Relaxed structures: Fm-3m LiF(100) on P63/mmc WS2(0001)

9 cells of LiF(100) on 8 of WS2(0001), with [01-3] along [11-20]; the film is strained by +2.5% and −4.2% in the plane and +0.9% along its normal. The learned potential PET-MAD placed the film on the substrate, for up to three pairs of terminations. DFT then relaxed up to 6 Å on each side of the interface, with the rest of the substrate held and the rest of the film rigid, and the same atoms of each slab alone.

The interface (81 F, 81 Li, 64 S and 32 W atoms), relaxed in r2SCAN+rVV10:
258
Lattice="-6.3348 0 0 3.1674 -10.9722 0 0 0 53.76" pbc="T T F"
S -1.583 -10.059 6.59
S 1.585 -10.059 6.59
S -3.166 -7.316 6.59
S 0.001 -7.316 6.59
S -4.75 -4.573 6.59
S -1.582 -4.573 6.59
S -3.166 -1.83 6.59
S 0.001 -1.83 6.59
W -3.168 -9.145 8.152
W 0 -9.145 8.152
W -1.584 -6.402 8.152
W 1.583 -6.402 8.152
W -3.168 -3.659 8.152
W 0 -3.659 8.152
W -4.752 -0.916 8.152
W -1.584 -0.916 8.152
S -1.584 -10.058 9.714
S 1.584 -10.058 9.714
S -3.167 -7.315 9.714
S 0 -7.315 9.714
S -4.751 -4.572 9.714
S -1.584 -4.572 9.714
S -3.167 -1.829 9.714
S 0 -1.829 9.714
S -3.167 -9.143 12.767
S 0 -9.143 12.767
S -1.584 -6.4 12.767
S 1.584 -6.4 12.767
S -3.167 -3.657 12.767
S 0 -3.657 12.767
S -4.751 -0.914 12.767
S -1.584 -0.914 12.767
W -1.584 -10.058 14.328
W 1.584 -10.058 14.328
W -3.167 -7.315 14.328
W 0 -7.315 14.328
W -4.751 -4.572 14.328
W -1.584 -4.572 14.328
W -3.167 -1.829 14.328
W 0 -1.829 14.328
S -3.167 -9.143 15.89
S 0 -9.143 15.89
S -1.584 -6.4 15.89
S 1.584 -6.4 15.89
S -3.167 -3.657 15.89
S 0 -3.657 15.89
S -4.751 -0.914 15.89
S -1.584 -0.914 15.89
S -1.584 -10.058 18.976
S 1.584 -10.058 18.976
S -3.167 -7.315 18.976
S 0 -7.315 18.976
S -4.751 -4.572 18.976
S -1.584 -4.572 18.976
S -3.167 -1.829 18.976
S 0 -1.829 18.976
W -3.167 -9.143 20.538
W 0 -9.143 20.538
W -1.584 -6.4 20.538
W 1.584 -6.4 20.538
W -3.167 -3.657 20.538
W 0 -3.657 20.538
W -4.751 -0.914 20.538
W -1.584 -0.914 20.538
S -1.584 -10.058 22.1
S 1.584 -10.058 22.1
S -3.167 -7.315 22.1
S 0 -7.315 22.1
S -4.751 -4.572 22.1
S -1.584 -4.572 22.1
S -3.167 -1.829 22.1
S 0 -1.829 22.1
S -0.016 -10.962 25.212
S 3.154 -10.962 25.212
S -1.598 -8.22 25.212
S 1.568 -8.219 25.212
S -3.181 -5.474 25.212
S -0.016 -5.476 25.213
S -4.767 -2.733 25.213
S -1.597 -2.732 25.212
W -3.182 -9.133 26.771
W -0.015 -9.133 26.773
W -1.599 -6.391 26.773
W 1.569 -6.388 26.773
W -3.181 -3.645 26.771
W -0.016 -3.648 26.773
W -4.767 -0.905 26.774
W -1.598 -0.903 26.771
S -0.013 -10.965 28.331
S 3.151 -10.96 28.334
S -1.601 -8.222 28.334
S 1.572 -8.218 28.331
S -3.178 -5.471 28.332
S -0.017 -5.481 28.334
S -4.766 -2.738 28.332
S -1.597 -2.728 28.334
Li -3.162 -10.87 31.202
F -1.221 -10.257 31.16
Li 0.71 -9.652 31.222
F -3.681 -9.042 31.166
Li -1.748 -8.427 31.206
F 0.185 -7.818 31.16
Li -4.213 -7.215 31.22
F -2.277 -6.603 31.164
Li -0.338 -5.987 31.21
F -4.739 -5.38 31.16
Li -2.809 -4.778 31.215
F -0.869 -4.164 31.162
Li -5.265 -3.548 31.216
F -3.328 -2.943 31.162
Li -1.402 -2.34 31.208
F -5.796 -1.723 31.161
Li -3.862 -1.113 31.222
F -1.919 -0.506 31.165
F -3.156 -10.868 33.179
Li -1.228 -10.258 33.163
F 0.714 -9.648 33.176
Li -3.686 -9.041 33.161
F -1.748 -8.429 33.178
Li 0.18 -7.82 33.162
F -4.214 -7.21 33.176
Li -2.279 -6.602 33.163
F -0.341 -5.989 33.177
Li -4.745 -5.382 33.164
F -2.806 -4.772 33.177
Li -0.873 -4.163 33.162
F -5.268 -3.551 33.176
Li -3.333 -2.944 33.165
F -1.397 -2.334 33.178
Li -5.802 -1.724 33.162
F -3.861 -1.113 33.176
Li -1.923 -0.506 33.163
Li -3.159 -10.867 35.173
F -1.223 -10.257 35.172
Li 0.711 -9.648 35.172
F -3.686 -9.038 35.172
Li -1.754 -8.429 35.172
F 0.185 -7.819 35.172
Li -4.218 -7.211 35.172
F -2.279 -6.6 35.171
Li -0.346 -5.991 35.172
F -4.742 -5.38 35.171
Li -2.809 -4.772 35.173
F -0.871 -4.161 35.171
Li -5.272 -3.552 35.171
F -3.334 -2.942 35.171
Li -1.399 -2.333 35.174
F -5.798 -1.723 35.172
Li -3.863 -1.114 35.172
F -1.927 -0.504 35.172
F -3.159 -10.866 37.171
Li -1.224 -10.257 37.171
F 0.712 -9.647 37.171
Li -3.687 -9.037 37.171
F -1.752 -8.428 37.171
Li 0.184 -7.818 37.171
F -4.215 -7.209 37.171
Li -2.28 -6.599 37.171
F -0.344 -5.99 37.171
Li -4.743 -5.38 37.171
F -2.808 -4.771 37.171
Li -0.872 -4.161 37.171
F -5.271 -3.551 37.171
Li -3.336 -2.942 37.171
F -1.4 -2.332 37.171
Li -5.799 -1.723 37.171
F -3.863 -1.113 37.171
Li -1.928 -0.503 37.171
Li -3.159 -10.866 39.173
F -1.224 -10.257 39.173
Li 0.712 -9.647 39.173
F -3.687 -9.037 39.173
Li -1.752 -8.428 39.173
F 0.184 -7.818 39.173
Li -4.215 -7.209 39.173
F -2.28 -6.599 39.173
Li -0.344 -5.99 39.173
F -4.743 -5.38 39.173
Li -2.808 -4.771 39.173
F -0.872 -4.161 39.173
Li -5.271 -3.551 39.173
F -3.336 -2.942 39.173
Li -1.4 -2.332 39.173
F -5.799 -1.723 39.173
Li -3.863 -1.113 39.173
F -1.928 -0.503 39.173
F -3.159 -10.866 41.175
Li -1.224 -10.257 41.175
F 0.712 -9.647 41.175
Li -3.687 -9.037 41.175
F -1.752 -8.428 41.175
Li 0.184 -7.818 41.175
F -4.215 -7.209 41.175
Li -2.28 -6.599 41.175
F -0.344 -5.99 41.175
Li -4.743 -5.38 41.175
F -2.808 -4.771 41.175
Li -0.872 -4.161 41.175
F -5.271 -3.551 41.175
Li -3.336 -2.942 41.175
F -1.4 -2.332 41.175
Li -5.799 -1.723 41.175
F -3.863 -1.113 41.175
Li -1.928 -0.503 41.175
Li -3.159 -10.866 43.177
F -1.224 -10.257 43.177
Li 0.712 -9.647 43.177
F -3.687 -9.037 43.177
Li -1.752 -8.428 43.177
F 0.184 -7.818 43.177
Li -4.215 -7.209 43.177
F -2.28 -6.599 43.177
Li -0.344 -5.99 43.177
F -4.743 -5.38 43.177
Li -2.808 -4.771 43.177
F -0.872 -4.161 43.177
Li -5.271 -3.551 43.177
F -3.336 -2.942 43.177
Li -1.4 -2.332 43.177
F -5.799 -1.723 43.177
Li -3.863 -1.113 43.177
F -1.928 -0.503 43.177
F -3.159 -10.866 45.181
Li -1.216 -10.255 45.19
F 0.713 -9.647 45.181
Li -3.679 -9.036 45.19
F -1.751 -8.428 45.181
Li 0.192 -7.817 45.19
F -4.214 -7.209 45.181
Li -2.271 -6.598 45.19
F -0.343 -5.99 45.181
Li -4.735 -5.379 45.19
F -2.807 -4.771 45.181
Li -0.864 -4.159 45.19
F -5.27 -3.551 45.181
Li -3.327 -2.94 45.19
F -1.399 -2.332 45.181
Li -5.791 -1.721 45.19
F -3.862 -1.113 45.181
Li -1.919 -0.502 45.19
Li -3.157 -10.867 47.137
Li 0.715 -9.648 47.137
Li -1.749 -8.429 47.137
Li -4.212 -7.21 47.137
Li -0.341 -5.991 47.137
Li -2.805 -4.771 47.137
Li -5.268 -3.552 47.137
Li -1.397 -2.333 47.137
Li -3.86 -1.114 47.137
F -1.221 -10.255 47.22
F -3.684 -9.036 47.22
F 0.187 -7.817 47.22
F -2.277 -6.598 47.22
F -4.74 -5.379 47.22
F -0.869 -4.16 47.22
F -3.332 -2.941 47.22
F -5.796 -1.722 47.22
F -1.925 -0.502 47.22

The strained slab of Fm-3m LiF(100) alone (81 F and 81 Li atoms), relaxed in r2SCAN+rVV10:
162
Lattice="-6.3348 0 0 3.1674 -10.9722 0 0 0 30.24" pbc="T T F"
Li -3.164 -10.864 7.145
F -1.227 -10.255 7.085
Li 0.708 -9.646 7.145
F -3.69 -9.036 7.085
Li -1.755 -8.427 7.144
F 0.181 -7.817 7.086
Li -4.22 -7.208 7.145
F -2.282 -6.597 7.085
Li -0.348 -5.989 7.145
F -4.746 -5.379 7.086
Li -2.81 -4.769 7.145
F -0.875 -4.159 7.086
Li -5.275 -3.551 7.145
F -3.338 -2.94 7.086
Li -1.405 -2.331 7.146
F -5.802 -1.721 7.086
Li -3.867 -1.112 7.145
F -1.931 -0.502 7.086
F -3.163 -10.864 9.113
Li -1.229 -10.255 9.102
F 0.709 -9.645 9.113
Li -3.691 -9.036 9.101
F -1.755 -8.426 9.113
Li 0.179 -7.817 9.102
F -4.218 -7.207 9.113
Li -2.284 -6.598 9.101
F -0.347 -5.988 9.113
Li -4.747 -5.379 9.102
F -2.811 -4.769 9.113
Li -0.876 -4.159 9.102
F -5.274 -3.549 9.113
Li -3.341 -2.94 9.101
F -1.403 -2.33 9.113
Li -5.805 -1.721 9.098
F -3.866 -1.111 9.113
Li -1.933 -0.502 9.102
Li -3.165 -10.865 11.116
F -1.227 -10.254 11.116
Li 0.707 -9.645 11.116
F -3.691 -9.035 11.116
Li -1.756 -8.426 11.117
F 0.18 -7.816 11.116
Li -4.219 -7.207 11.116
F -2.283 -6.597 11.116
Li -0.349 -5.988 11.116
F -4.747 -5.378 11.115
Li -2.813 -4.769 11.116
F -0.875 -4.159 11.115
Li -5.276 -3.549 11.116
F -3.339 -2.939 11.115
Li -1.405 -2.33 11.117
F -5.803 -1.72 11.116
Li -3.869 -1.111 11.116
F -1.931 -0.501 11.116
F -3.164 -10.863 13.12
Li -1.228 -10.254 13.12
F 0.707 -9.644 13.12
Li -3.692 -9.035 13.12
F -1.756 -8.425 13.12
Li 0.179 -7.816 13.12
F -4.22 -7.206 13.12
Li -2.284 -6.596 13.12
F -0.349 -5.987 13.12
Li -4.748 -5.377 13.12
F -2.812 -4.768 13.12
Li -0.876 -4.158 13.12
F -5.276 -3.549 13.12
Li -3.34 -2.939 13.12
F -1.404 -2.329 13.12
Li -5.804 -1.72 13.12
F -3.868 -1.11 13.12
Li -1.932 -0.501 13.12
Li -3.164 -10.863 15.122
F -1.228 -10.254 15.122
Li 0.707 -9.644 15.122
F -3.692 -9.035 15.122
Li -1.756 -8.425 15.122
F 0.179 -7.816 15.122
Li -4.22 -7.206 15.122
F -2.284 -6.596 15.122
Li -0.349 -5.987 15.122
F -4.748 -5.377 15.122
Li -2.812 -4.768 15.122
F -0.876 -4.158 15.122
Li -5.276 -3.549 15.122
F -3.34 -2.939 15.122
Li -1.404 -2.329 15.122
F -5.804 -1.72 15.122
Li -3.868 -1.11 15.122
F -1.932 -0.501 15.122
F -3.164 -10.863 17.124
Li -1.228 -10.254 17.124
F 0.707 -9.644 17.124
Li -3.692 -9.035 17.124
F -1.756 -8.425 17.124
Li 0.179 -7.816 17.124
F -4.22 -7.206 17.124
Li -2.284 -6.596 17.124
F -0.349 -5.987 17.124
Li -4.748 -5.377 17.124
F -2.812 -4.768 17.124
Li -0.876 -4.158 17.124
F -5.276 -3.549 17.124
Li -3.34 -2.939 17.124
F -1.404 -2.329 17.124
Li -5.804 -1.72 17.124
F -3.868 -1.11 17.124
Li -1.932 -0.501 17.124
Li -3.164 -10.863 19.126
F -1.228 -10.254 19.126
Li 0.707 -9.644 19.126
F -3.692 -9.035 19.126
Li -1.756 -8.425 19.126
F 0.179 -7.816 19.126
Li -4.22 -7.206 19.126
F -2.284 -6.596 19.126
Li -0.349 -5.987 19.126
F -4.748 -5.377 19.126
Li -2.812 -4.768 19.126
F -0.876 -4.158 19.126
Li -5.276 -3.549 19.126
F -3.34 -2.939 19.126
Li -1.404 -2.329 19.126
F -5.804 -1.72 19.126
Li -3.868 -1.11 19.126
F -1.932 -0.501 19.126
F -3.163 -10.863 21.13
Li -1.22 -10.252 21.139
F 0.708 -9.644 21.13
Li -3.684 -9.033 21.139
F -1.755 -8.425 21.13
Li 0.188 -7.814 21.139
F -4.219 -7.206 21.13
Li -2.276 -6.595 21.139
F -0.348 -5.987 21.13
Li -4.739 -5.376 21.139
F -2.811 -4.768 21.13
Li -0.868 -4.157 21.139
F -5.275 -3.549 21.13
Li -3.332 -2.937 21.139
F -1.403 -2.329 21.13
Li -5.795 -1.718 21.139
F -3.867 -1.11 21.13
Li -1.924 -0.499 21.139
Li -3.161 -10.864 23.087
Li 0.71 -9.645 23.087
Li -1.753 -8.426 23.087
Li -4.217 -7.207 23.087
Li -0.345 -5.988 23.087
Li -2.809 -4.769 23.087
Li -5.273 -3.55 23.087
Li -1.401 -2.33 23.087
Li -3.865 -1.111 23.087
F -1.225 -10.253 23.169
F -3.689 -9.034 23.169
F 0.182 -7.814 23.169
F -2.281 -6.595 23.169
F -4.745 -5.376 23.169
F -0.873 -4.157 23.169
F -3.337 -2.938 23.169
F -5.801 -1.719 23.169
F -1.929 -0.5 23.169
